Relaxed structures from a DFT study of C on Si's site near the interface of SiO2 on the polar faces of 4H-SiC

They can include metastable forms and reference structures, such as a clean host or a free molecule. Learned potentials proposed many of the starting structures, and made any amorphous part.

A periodic cell (C92H8O63Si119, charge -2), relaxed in r2SCAN:
282
Lattice="11.0972 0 0 -0.4268 11.089 0 -0.8096 0.6209 25.9901" pbc="T T T"
C 4.054 4.633 0.501
C 4.928 1.632 0.641
C 3.16 7.622 0.618
C 7.955 1.04 0.732
C 0.965 5.299 0.723
C 6.15 6.861 0.694
C 8.268 9.026 0.695
C 10.844 0.11 0.757
C 1.88 2.381 0.753
C 10.008 3.05 0.779
C 7.026 3.888 0.772
C 9.176 6.065 0.807
C 0.175 8.287 0.795
C 5.297 9.814 0.775
C 2.311 10.559 0.752
Si 3.62 2.895 1.234
Si 2.746 5.85 1.172
Si 6.591 2.173 1.349
Si 5.731 5.127 1.295
Si 7.846 7.319 1.35
Si 4.869 8.083 1.33
Si 1.887 8.816 1.341
Si 7.026 10.319 1.271
Si 1.453 0.66 1.378
Si 0.599 3.577 1.383
Si 8.731 4.316 1.389
Si -0.233 6.583 1.433
Si 9.975 9.498 1.376
Si 4.028 11.041 1.361
Si 9.626 1.363 1.494
C 2.744 5.84 3.12
C 6.588 2.149 3.231
C 3.615 2.896 3.157
C 5.722 5.109 3.19
C 7.869 7.317 3.227
C 4.871 8.069 3.209
C 1.898 8.803 3.224
C 7.027 10.31 3.186
C 4.029 11.034 3.234
C 1.462 0.667 3.253
C 9.595 1.387 3.324
C 0.612 3.607 3.256
C 8.729 4.354 3.257
C -0.229 6.57 3.281
C 9.992 9.52 3.252
Si 5.304 3.384 3.849
Si 2.334 4.122 3.825
Si 4.442 6.338 3.827
Si 6.585 8.569 3.84
Si 6.165 0.427 3.866
Si 3.179 1.176 3.86
Si 0.203 1.893 3.925
Si 8.292 2.631 3.896
Si 10.438 4.842 3.896
Si 7.432 5.593 3.859
Si 1.489 7.07 3.854
Si 9.575 7.803 3.892
Si 3.6 9.305 3.867
Si 0.611 10.025 3.881
Si 8.719 10.75 3.903
C 5.308 3.378 5.742
C 2.336 4.12 5.727
C 7.436 5.595 5.743
C 4.448 6.339 5.722
C 1.486 7.071 5.741
C 6.584 8.564 5.731
C 6.165 0.416 5.751
C 3.179 1.171 5.755
C 0.193 1.895 5.792
C 8.291 2.632 5.77
C 10.436 4.848 5.767
C 9.578 7.807 5.766
C 3.602 9.302 5.752
C 0.614 10.03 5.765
C 8.717 10.755 5.776
Si 1.476 0.668 6.412
Si 9.571 1.395 6.403
Si 6.582 2.135 6.395
Si 3.608 2.89 6.397
Si 0.632 3.627 6.393
Si 8.722 4.362 6.389
Si 5.725 5.109 6.374
Si 2.756 5.839 6.388
Si -0.224 6.577 6.383
Si 7.858 7.327 6.375
Si 4.879 8.065 6.381
Si 1.9 8.799 6.393
Si 10.004 9.532 6.409
Si 7.009 10.276 6.408
Si 4.032 11.024 6.401
C 5.724 5.111 8.245
C -0.221 6.583 8.247
C 7.855 7.336 8.238
C 1.476 0.673 8.29
C 9.568 1.394 8.267
C 6.581 2.124 8.27
C 3.611 2.885 8.286
C 0.635 3.627 8.261
C 8.725 4.363 8.257
C 2.751 5.835 8.267
C 4.879 8.061 8.259
C 1.899 8.801 8.264
C 10.006 9.54 8.28
C 7.009 10.278 8.287
C 4.032 11.02 8.285
Si 1.906 2.404 8.939
Si 10.029 3.111 8.877
Si 6.988 3.858 8.863
Si 4.031 4.612 8.933
Si 1.046 5.348 8.926
Si 9.152 6.125 8.857
Si 6.157 6.834 8.914
Si 3.174 7.562 8.919
Si 0.194 8.303 8.912
Si 8.291 9.047 8.923
Si 5.304 9.777 8.945
Si 2.329 10.521 8.927
Si -0.667 11.272 8.923
Si 7.868 0.907 8.951
Si 4.88 1.649 8.958
C 10.037 3.105 10.732
C 6.983 3.844 10.706
C 9.146 6.141 10.701
C 1.907 2.417 10.834
C 4.039 4.613 10.828
C 1.041 5.344 10.82
C 6.161 6.835 10.789
C 3.17 7.561 10.78
C 0.191 8.299 10.783
C 8.305 9.052 10.798
C 5.309 9.773 10.825
C 2.328 10.524 10.804
C -0.664 11.291 10.799
C 7.876 0.9 10.861
C 4.881 1.648 10.873
Si 8.723 4.376 11.137
Si 1.479 0.679 11.424
Si 5.775 5.107 11.418
Si -0.264 6.573 11.426
Si 1.898 8.789 11.429
Si 10.03 9.555 11.408
Si 9.584 1.427 11.491
Si 6.61 2.15 11.483
Si 3.607 2.906 11.513
Si 0.598 3.63 11.478
Si 2.758 5.853 11.469
Si 7.857 7.336 11.451
Si 4.877 8.049 11.52
Si 7.017 10.233 11.503
Si 4.033 10.984 11.496
C 8.722 4.398 12.86
C 10.093 9.602 13.242
C 1.502 0.698 13.276
C 5.821 5.083 13.292
C -0.276 6.557 13.311
C 7.908 7.404 13.339
C 4.786 8.011 13.307
C 1.872 8.799 13.295
C 9.596 1.468 13.445
C 6.638 2.133 13.409
C 0.561 3.633 13.423
C 2.771 5.834 13.361
C 7.097 10.147 13.39
C 4.031 10.961 13.402
C 3.598 2.921 13.464
Si 7.62 5.534 13.839
Si 8.363 2.904 13.901
Si 10.197 4.835 13.87
Si 4.561 6.355 13.901
Si 1.43 7.072 13.893
Si 9.607 7.9 13.873
Si 0.657 10.055 13.875
Si 3.198 1.143 13.961
Si 0.23 1.882 13.999
Si 5.367 3.403 13.969
Si 2.25 4.197 14.038
Si 3.595 9.15 13.991
Si 8.771 10.734 13.955
Si 5.777 11.401 13.976
C 7.534 8.766 14.101
C 8.723 4.443 15.174
H 1.289 7.132 15.343
O 9.697 7.941 15.519
O 7.034 8.573 15.463
O 0.716 10.225 15.53
O 6.05 0.399 15.594
O 2.987 1.055 15.6
O 5.512 3.61 15.61
O 4.748 6.153 15.553
O 3.326 8.925 15.639
O 8.835 10.612 15.611
O 0.445 1.669 15.668
O 2.01 4.46 15.673
Si 8.546 9.026 15.986
Si 1.56 0.558 16.206
H 8.717 4.479 16.26
Si 5.178 4.919 16.502
Si 6.224 0.731 17.136
H 10.376 1.647 17.068
Si 2.415 5.125 17.095
O 2.442 6.738 17.131
Si 3.087 8.236 17.081
O 7.446 1.777 17.31
O 3.894 4.561 17.434
O 6.277 5.279 17.641
O 8.723 8.957 17.607
O 1.682 0.43 17.818
O 4.894 1.453 17.751
O 4.537 8.173 17.795
O 6.078 10.411 17.896
O 10.024 1.53 17.965
O 2.102 9.098 18.058
O 1.516 4.566 18.334
Si 8.607 2.149 18.363
O 8.726 3.77 18.51
Si 5.589 9.05 18.625
O 8.967 6.479 18.663
Si 8.402 8 18.839
Si 1.506 10.33 18.91
O 6.792 8.048 19.026
Si 4.58 2.212 19.144
Si 5.889 5.042 19.228
O 3.015 2.591 19.316
O 5.506 3.484 19.427
Si 8.705 5.086 19.452
O 0.095 10.048 19.646
Si 1.898 3.695 19.651
H 4.84 5.93 19.722
O 8.152 1.468 19.771
O 4.885 9.528 19.998
O 7.235 5.241 20.115
O 2.535 10.665 20.149
O 0.541 2.992 20.204
O 9.067 8.601 20.187
O 5.003 1.154 20.291
O 9.801 4.869 20.624
Si 4.085 10.752 20.651
Si 10.09 9.696 20.765
O 2.435 4.649 20.888
Si 8.669 1.168 21.259
Si -0.519 3.605 21.275
O 9.244 10.98 21.289
O 9.529 2.471 21.724
O 1.05 6.703 21.75
O -0.258 9.021 22.045
O 7.357 0.937 22.212
Si 1.643 5.249 22.171
O 4.523 10.667 22.219
O 0.395 4.228 22.491
Si 0.181 7.646 22.738
Si 5.623 11.527 23.054
O 9.958 6.797 23.196
O 2.517 5.513 23.514
O 5.217 1.573 23.825
O 1.127 7.933 24.032
O 8.828 4.461 24.097
O 4.101 3.701 24.221
O 9.762 2.034 24.317
O 5.07 5.991 24.306
O 3.924 8.179 24.263
O 6.665 8.25 24.276
O 2.384 10.118 24.333
O 8.704 10.376 24.331
O 6.158 10.66 24.3
O -0.005 11.239 24.329
O 2.618 1.583 24.363
Si 9.586 5.879 24.466
Si 3.668 5.177 24.608
Si 4.073 2.204 24.748
Si 5.31 7.513 24.819
Si 2.429 8.561 24.76
Si 7.307 9.675 24.834
Si 1.494 11.32 24.903
Si 9.627 11.626 24.886
Si 8.794 3.123 25.045
O 7.439 2.143 25.321
O -0.098 5.669 25.28
O 8.541 6.764 25.346
H 0.989 3.014 25.648
H 6.248 4.495 25.668
H -0.654 8.862 25.691
H 4.457 10.447 25.673

A periodic cell (C92H8O63Si119, charge -1, net moment 1 μB), relaxed in r2SCAN:
282
Lattice="11.0972 0 0 -0.4268 11.089 0 -0.8096 0.6209 25.9901" pbc="T T T"
C 4.058 4.621 0.495
C 4.932 1.615 0.62
C 3.168 7.62 0.634
C 7.948 1.038 0.726
C 1.874 2.373 0.748
C 0.962 5.293 0.719
C 6.149 6.855 0.7
C 8.264 9.024 0.692
C 2.307 10.552 0.747
C 10.839 0.105 0.758
C 9.998 3.046 0.776
C 7.021 3.883 0.777
C 9.173 6.06 0.808
C 0.172 8.282 0.796
C 5.295 9.805 0.771
Si 3.62 2.882 1.211
Si 2.746 5.843 1.157
Si 6.582 2.166 1.34
Si 5.727 5.122 1.291
Si 7.843 7.317 1.344
Si 4.87 8.077 1.331
Si 1.885 8.811 1.335
Si 7.022 10.316 1.258
Si 4.024 11.033 1.346
Si 1.447 0.653 1.369
Si 0.592 3.571 1.373
Si 8.725 4.311 1.385
Si -0.236 6.577 1.427
Si 9.97 9.493 1.368
Si 9.62 1.359 1.484
C 3.602 2.887 3.148
C 2.732 5.833 3.117
C 6.574 2.144 3.228
C 5.709 5.104 3.191
C 7.859 7.312 3.228
C 4.861 8.065 3.213
C 1.885 8.798 3.225
C 7.015 10.306 3.182
C 4.016 11.028 3.229
C 1.448 0.661 3.252
C 9.582 1.381 3.321
C 0.599 3.601 3.255
C 8.717 4.35 3.258
C -0.24 6.564 3.282
C 9.981 9.514 3.252
Si 3.164 1.171 3.847
Si 5.288 3.377 3.835
Si 2.321 4.116 3.813
Si 7.418 5.587 3.85
Si 4.427 6.333 3.818
Si 1.477 7.064 3.846
Si 6.573 8.565 3.83
Si 6.15 0.422 3.853
Si 0.189 1.888 3.916
Si 8.277 2.625 3.885
Si 10.426 4.837 3.889
Si 9.563 7.797 3.883
Si 3.585 9.3 3.857
Si 0.598 10.02 3.874
Si 8.706 10.745 3.892
C 6.141 0.41 5.745
C 5.283 3.371 5.736
C 2.313 4.117 5.729
C 7.415 5.588 5.741
C 4.423 6.335 5.721
C 1.465 7.067 5.743
C 6.563 8.559 5.728
C 3.154 1.167 5.752
C 0.172 1.892 5.793
C 8.27 2.625 5.767
C 10.416 4.844 5.769
C 9.559 7.802 5.766
C 3.578 9.298 5.751
C 0.594 10.025 5.769
C 8.698 10.75 5.773
Si 1.452 0.664 6.405
Si 9.55 1.39 6.391
Si 6.557 2.13 6.376
Si 3.582 2.886 6.385
Si 0.61 3.624 6.388
Si 8.7 4.355 6.376
Si 5.699 5.101 6.355
Si 2.731 5.836 6.382
Si -0.245 6.573 6.377
Si 7.838 7.321 6.359
Si 4.854 8.06 6.363
Si 1.877 8.793 6.388
Si 9.984 9.527 6.399
Si 6.987 10.272 6.39
Si 4.006 11.021 6.384
C 5.688 5.102 8.234
C 7.828 7.329 8.23
C 1.441 0.668 8.296
C 9.542 1.388 8.265
C 6.547 2.12 8.257
C 3.574 2.881 8.284
C 0.605 3.627 8.27
C 8.697 4.354 8.252
C 2.717 5.836 8.279
C -0.249 6.58 8.255
C 4.848 8.059 8.252
C 1.868 8.795 8.278
C 9.978 9.533 8.281
C 6.98 10.275 8.276
C 3.997 11.018 8.277
Si 6.957 3.852 8.839
Si 9.123 6.113 8.839
Si 7.838 0.909 8.924
Si 4.845 1.648 8.939
Si 1.87 2.399 8.937
Si 9.999 3.103 8.872
Si 3.992 4.605 8.92
Si 1.011 5.347 8.933
Si 6.126 6.824 8.873
Si 3.148 7.561 8.914
Si 0.159 8.3 8.917
Si 8.263 9.044 8.9
Si 5.271 9.781 8.909
Si 2.294 10.52 8.921
Si -0.702 11.261 8.924
C 9.999 3.091 10.739
C 6.943 3.84 10.686
C 9.11 6.126 10.689
C 7.834 0.906 10.835
C 1.859 2.41 10.842
C 3.987 4.608 10.825
C 6.117 6.819 10.753
C 3.144 7.565 10.811
C 0.148 8.298 10.811
C 8.258 9.044 10.786
C 5.265 9.78 10.8
C 2.285 10.523 10.807
C -0.714 11.269 10.819
C 4.836 1.648 10.862
C 0.997 5.35 10.852
Si 8.681 4.36 11.125
Si 1.428 0.671 11.427
Si 5.725 5.087 11.382
Si -0.323 6.574 11.442
Si 7.811 7.315 11.382
Si 4.865 8.054 11.429
Si 1.859 8.796 11.433
Si 9.964 9.539 11.434
Si 6.971 10.25 11.441
Si 9.534 1.412 11.488
Si 6.564 2.152 11.454
Si 3.557 2.899 11.508
Si 0.553 3.623 11.49
Si 2.72 5.852 11.477
Si 3.985 10.993 11.477
C 8.67 4.38 12.85
C 1.431 0.671 13.28
C 5.764 5.061 13.25
C 7.684 7.421 13.285
C 5.043 8.089 13.347
C 1.87 8.792 13.304
C 9.969 9.554 13.315
C 6.923 10.073 13.343
C 6.583 2.138 13.37
C 0.508 3.631 13.448
C 2.751 5.893 13.385
C -0.404 6.574 13.355
C 3.984 10.975 13.394
C 9.502 1.42 13.473
C 3.539 2.916 13.463
C 6.553 8.52 13.483
Si 7.542 5.492 13.817
Si 8.288 2.893 13.904
Si 10.122 4.815 13.893
Si 4.579 6.333 13.929
Si 1.354 7.093 13.933
Si 9.418 7.862 13.922
Si 0.591 10.035 13.912
Si 6.133 0.365 13.979
Si 3.127 1.139 13.968
Si 0.17 1.855 14.026
Si 5.311 3.39 13.958
Si 3.593 9.205 14.025
Si 8.632 10.696 14.003
Si 2.218 4.206 14.068
C 8.634 4.427 15.171
H 1.208 7.17 15.384
O 4.846 6.166 15.546
O 9.222 7.938 15.53
O 6.045 0.514 15.582
O 2.944 1.014 15.595
O 5.506 3.621 15.575
O 3.363 8.925 15.625
O 0.655 10.196 15.554
O 8.605 10.481 15.628
O 0.418 1.635 15.678
O 2.005 4.471 15.688
Si 1.532 0.522 16.249
H 8.605 4.464 16.257
Si 8.402 9.048 16.431
Si 5.23 4.913 16.52
O 6.874 8.682 16.702
Si 6.28 0.905 17.13
H 10.42 1.7 17.072
Si 2.447 5.137 17.115
O 2.508 6.745 17.076
Si 3.197 8.231 17.114
O 7.5 1.974 17.259
O 3.929 4.573 17.414
O 6.346 5.239 17.633
O 4.94 1.645 17.696
O 4.663 8.15 17.717
O 1.271 11.485 17.84
O 10.036 1.489 17.936
O 9.196 9.024 17.851
O 6.213 10.673 17.93
O 2.159 9.084 18.025
Si 5.96 9.044 18.24
Si 8.667 2.203 18.359
O 1.563 4.578 18.35
O 8.889 3.811 18.503
O 9.153 6.49 18.71
Si 1.616 10.304 18.941
Si 8.646 8.017 19.005
O 7.05 8.148 19.128
Si 4.645 2.258 19.169
Si 5.977 5.085 19.248
O 3.069 2.604 19.347
O 5.516 3.56 19.508
Si 8.831 5.104 19.476
Si 1.951 3.704 19.676
H 4.968 6.043 19.688
O 5.095 9.521 19.691
O 8.211 1.528 19.762
O 0.246 10.043 19.754
O 7.345 5.257 20.095
O 2.722 10.632 20.078
O 5.133 1.14 20.213
O 0.598 2.991 20.215
O 9.312 8.482 20.398
Si 4.327 10.661 20.457
O 9.873 4.863 20.686
O 2.471 4.684 20.892
Si -0.862 9.707 20.872
Si 8.728 1.169 21.244
Si -0.452 3.587 21.307
O 9.301 10.977 21.262
O 9.605 2.448 21.743
O 1.07 6.716 21.786
O 4.717 10.554 22.055
O 7.429 0.949 22.211
Si 1.678 5.261 22.184
O -0.121 9.108 22.198
O 0.462 4.21 22.522
Si 0.22 7.658 22.791
Si 5.667 11.482 22.977
O 9.974 6.823 23.213
O 2.563 5.503 23.519
O 5.17 1.488 23.727
O 8.82 4.467 24.092
O 1.154 7.865 24.108
O 4.168 3.682 24.223
O 9.74 2.032 24.326
O 5.1 5.984 24.318
O 3.941 8.181 24.278
O 6.678 8.243 24.284
O 2.375 10.105 24.328
O 8.718 10.363 24.336
O 6.175 10.665 24.28
O -0.007 11.258 24.328
O 2.615 1.586 24.361
Si 9.586 5.882 24.46
Si 3.707 5.154 24.604
Si 4.097 2.169 24.702
Si 5.324 7.51 24.82
Si 2.447 8.554 24.777
Si 7.311 9.674 24.823
Si 1.494 11.318 24.89
Si 9.623 11.626 24.882
Si 8.772 3.128 25.035
O 7.405 2.161 25.316
O -0.108 5.641 25.284
O 8.545 6.763 25.351
H 0.976 3.004 25.643
H 6.243 4.493 25.673
H -0.66 8.856 25.691
H 4.458 10.436 25.668

A periodic cell (C92H8O63Si119, charge -1, net moment 1 μB), relaxed in r2SCAN:
282
Lattice="11.0972 0 0 -0.4268 11.089 0 -0.8096 0.6209 25.9901" pbc="T T T"
C 4.058 4.634 0.501
C 4.931 1.633 0.642
C 3.166 7.624 0.62
C 7.958 1.041 0.732
C 0.968 5.3 0.723
C 6.154 6.862 0.695
C 8.272 9.027 0.696
C 10.847 0.111 0.757
C 1.883 2.382 0.754
C 10.011 3.051 0.779
C 7.03 3.889 0.773
C 9.18 6.066 0.808
C 0.179 8.288 0.796
C 5.3 9.815 0.777
C 2.314 10.56 0.752
Si 3.623 2.897 1.232
Si 2.75 5.852 1.169
Si 6.594 2.174 1.348
Si 5.735 5.128 1.293
Si 7.85 7.32 1.349
Si 4.873 8.084 1.33
Si 1.892 8.817 1.339
Si 7.029 10.32 1.269
Si 1.456 0.661 1.376
Si 0.602 3.578 1.381
Si 8.734 4.317 1.388
Si -0.229 6.584 1.432
Si 9.979 9.499 1.374
Si 4.031 11.042 1.359
Si 9.63 1.364 1.492
C 2.747 5.842 3.121
C 6.592 2.151 3.232
C 3.618 2.897 3.158
C 5.726 5.11 3.191
C 7.872 7.318 3.229
C 4.875 8.071 3.211
C 1.902 8.804 3.225
C 7.031 10.312 3.187
C 4.032 11.036 3.236
C 1.465 0.669 3.254
C 9.598 1.388 3.325
C 0.615 3.608 3.257
C 8.732 4.356 3.258
C -0.225 6.571 3.283
C 9.996 9.521 3.253
Si 5.307 3.386 3.845
Si 2.337 4.123 3.821
Si 4.446 6.34 3.824
Si 6.588 8.57 3.837
Si 6.168 0.429 3.862
Si 3.182 1.178 3.857
Si 0.206 1.895 3.921
Si 8.295 2.633 3.893
Si 10.442 4.843 3.893
Si 7.435 5.594 3.856
Si 1.493 7.071 3.851
Si 9.578 7.804 3.888
Si 3.604 9.306 3.865
Si 0.615 10.027 3.878
Si 8.723 10.751 3.899
C 5.311 3.38 5.744
C 2.339 4.122 5.729
C 7.439 5.596 5.744
C 4.452 6.341 5.724
C 1.49 7.073 5.742
C 6.587 8.566 5.732
C 6.168 0.418 5.752
C 3.182 1.173 5.756
C 0.196 1.897 5.793
C 8.294 2.634 5.772
C 10.439 4.849 5.768
C 9.582 7.809 5.767
C 3.605 9.304 5.754
C 0.618 10.032 5.766
C 8.721 10.757 5.776
Si 1.48 0.669 6.407
Si 9.574 1.397 6.397
Si 6.584 2.137 6.389
Si 3.611 2.892 6.393
Si 0.636 3.628 6.388
Si 8.724 4.364 6.384
Si 5.728 5.111 6.37
Si 2.759 5.841 6.383
Si -0.22 6.579 6.378
Si 7.861 7.329 6.369
Si 4.882 8.066 6.377
Si 1.904 8.8 6.389
Si 10.008 9.534 6.402
Si 7.012 10.278 6.402
Si 4.035 11.025 6.397
C 5.727 5.113 8.248
C -0.218 6.585 8.249
C 7.858 7.337 8.238
C 1.479 0.674 8.291
C 9.571 1.396 8.268
C 6.582 2.126 8.27
C 3.613 2.887 8.287
C 0.638 3.629 8.262
C 8.727 4.365 8.258
C 2.755 5.838 8.27
C 4.882 8.063 8.263
C 1.902 8.803 8.267
C 10.011 9.542 8.279
C 7.011 10.28 8.286
C 4.035 11.022 8.287
Si 9.154 6.126 8.848
Si 7.87 0.91 8.941
Si 1.909 2.406 8.934
Si 10.032 3.114 8.869
Si 6.99 3.859 8.858
Si 4.034 4.613 8.928
Si 1.051 5.349 8.918
Si 6.161 6.836 8.909
Si 3.178 7.564 8.916
Si 0.197 8.306 8.905
Si 8.296 9.05 8.908
Si 5.307 9.78 8.938
Si 2.332 10.523 8.923
Si -0.663 11.273 8.916
Si 4.882 1.652 8.953
C 10.039 3.11 10.73
C 6.985 3.846 10.706
C 9.149 6.142 10.699
C 1.909 2.418 10.835
C 4.042 4.615 10.83
C 1.046 5.345 10.818
C 6.166 6.838 10.795
C 3.174 7.563 10.787
C 0.192 8.303 10.786
C 8.308 9.056 10.788
C 5.313 9.776 10.829
C 2.331 10.526 10.806
C -0.662 11.29 10.802
C 7.877 0.904 10.86
C 4.882 1.65 10.875
Si 8.722 4.377 11.132
Si 1.483 0.681 11.42
Si 5.776 5.106 11.414
Si -0.257 6.571 11.404
Si 7.865 7.342 11.426
Si 1.9 8.793 11.426
Si 10.025 9.556 11.4
Si 9.587 1.434 11.47
Si 6.608 2.153 11.477
Si 3.608 2.907 11.511
Si 0.602 3.631 11.47
Si 2.762 5.853 11.464
Si 4.876 8.052 11.514
Si 7.023 10.238 11.478
Si 4.033 10.988 11.493
C 8.719 4.404 12.858
C 1.497 0.692 13.276
C 5.822 5.087 13.292
C -0.269 6.54 13.299
C 7.907 7.448 13.343
C 4.795 8.017 13.319
C 1.865 8.801 13.296
C 10.059 9.593 13.259
C 9.594 1.484 13.438
C 6.637 2.133 13.411
C 0.562 3.634 13.422
C 2.773 5.836 13.362
C 7.104 10.125 13.387
C 4.032 10.961 13.404
C 3.595 2.92 13.468
Si 7.616 5.528 13.846
Si 9.657 7.856 13.843
Si 8.351 2.913 13.901
Si 10.197 4.819 13.87
Si 4.558 6.35 13.909
Si 1.439 7.072 13.894
Si 0.647 10.055 13.886
Si 8.779 10.796 13.93
Si 3.194 1.142 13.966
Si 0.239 1.886 14.001
Si 5.363 3.405 13.975
Si 2.251 4.197 14.045
C 7.179 8.673 13.976
Si 3.586 9.158 14
Si 5.767 11.412 13.984
C 8.723 4.445 15.177
H 1.272 7.133 15.342
O 7.119 8.613 15.391
O 9.66 7.988 15.482
O 0.696 10.224 15.538
O 6.061 0.383 15.6
O 2.981 1.043 15.603
O 5.514 3.616 15.613
O 4.764 6.161 15.556
O 3.32 8.926 15.642
O 8.827 10.573 15.574
O 0.444 1.67 15.668
O 2.001 4.465 15.673
Si 8.572 9.042 16.077
Si 1.555 0.556 16.219
H 8.715 4.476 16.263
Si 5.178 4.923 16.511
Si 6.224 0.719 17.148
H 10.4 1.709 17.09
Si 2.406 5.126 17.101
O 2.435 6.742 17.121
Si 3.083 8.237 17.09
O 7.446 1.765 17.313
O 3.888 4.566 17.429
O 6.274 5.286 17.648
O 8.709 8.946 17.662
O 1.669 0.425 17.826
O 4.888 1.428 17.755
O 4.541 8.168 17.788
O 6.091 10.389 17.891
O 10.017 1.518 17.959
O 2.105 9.103 18.064
O 1.507 4.568 18.334
Si 8.604 2.142 18.373
O 8.723 3.764 18.508
Si 5.574 9.047 18.642
O 8.954 6.473 18.681
Si 8.382 7.978 18.906
Si 1.494 10.326 18.925
Si 4.569 2.203 19.144
O 6.774 8.043 19.056
Si 5.884 5.031 19.236
O 3.008 2.592 19.297
O 5.507 3.469 19.406
Si 8.702 5.07 19.466
O 0.075 10.024 19.637
Si 1.892 3.694 19.653
H 4.832 5.914 19.73
O 8.153 1.454 19.773
O 4.853 9.534 19.993
O 7.23 5.226 20.124
O 0.537 2.986 20.2
O 9.056 8.59 20.231
O 2.511 10.668 20.167
O 4.983 1.154 20.299
O 9.802 4.86 20.629
Si 4.063 10.756 20.669
Si 10.093 9.691 20.788
O 2.436 4.645 20.885
Si 8.667 1.162 21.268
Si -0.516 3.597 21.284
O 9.248 10.979 21.296
O 9.525 2.468 21.724
O 1.051 6.697 21.749
O -0.24 9.021 22.055
O 7.352 0.928 22.21
Si 1.648 5.245 22.173
O 4.519 10.662 22.226
O 0.402 4.22 22.492
Si 0.19 7.64 22.746
Si 5.621 11.523 23.063
O 9.963 6.797 23.197
O 2.524 5.51 23.511
O 5.218 1.572 23.826
O 1.137 7.924 24.036
O 8.831 4.462 24.096
O 4.107 3.702 24.221
O 9.763 2.034 24.315
O 5.075 5.991 24.307
O 3.931 8.182 24.264
O 6.672 8.249 24.275
O 2.384 10.118 24.331
O 8.706 10.377 24.33
O 6.159 10.656 24.305
O -0.003 11.24 24.328
O 2.62 1.584 24.363
Si 9.589 5.879 24.468
Si 3.674 5.177 24.607
Si 4.075 2.205 24.749
Si 5.316 7.514 24.819
Si 2.436 8.562 24.762
Si 7.313 9.673 24.835
Si 1.497 11.321 24.902
Si 9.63 11.627 24.885
Si 8.796 3.124 25.044
O 7.442 2.143 25.322
O -0.095 5.668 25.281
O 8.545 6.765 25.348
H 0.992 3.015 25.649
H 6.252 4.497 25.669
H -0.651 8.862 25.691
H 4.459 10.447 25.674
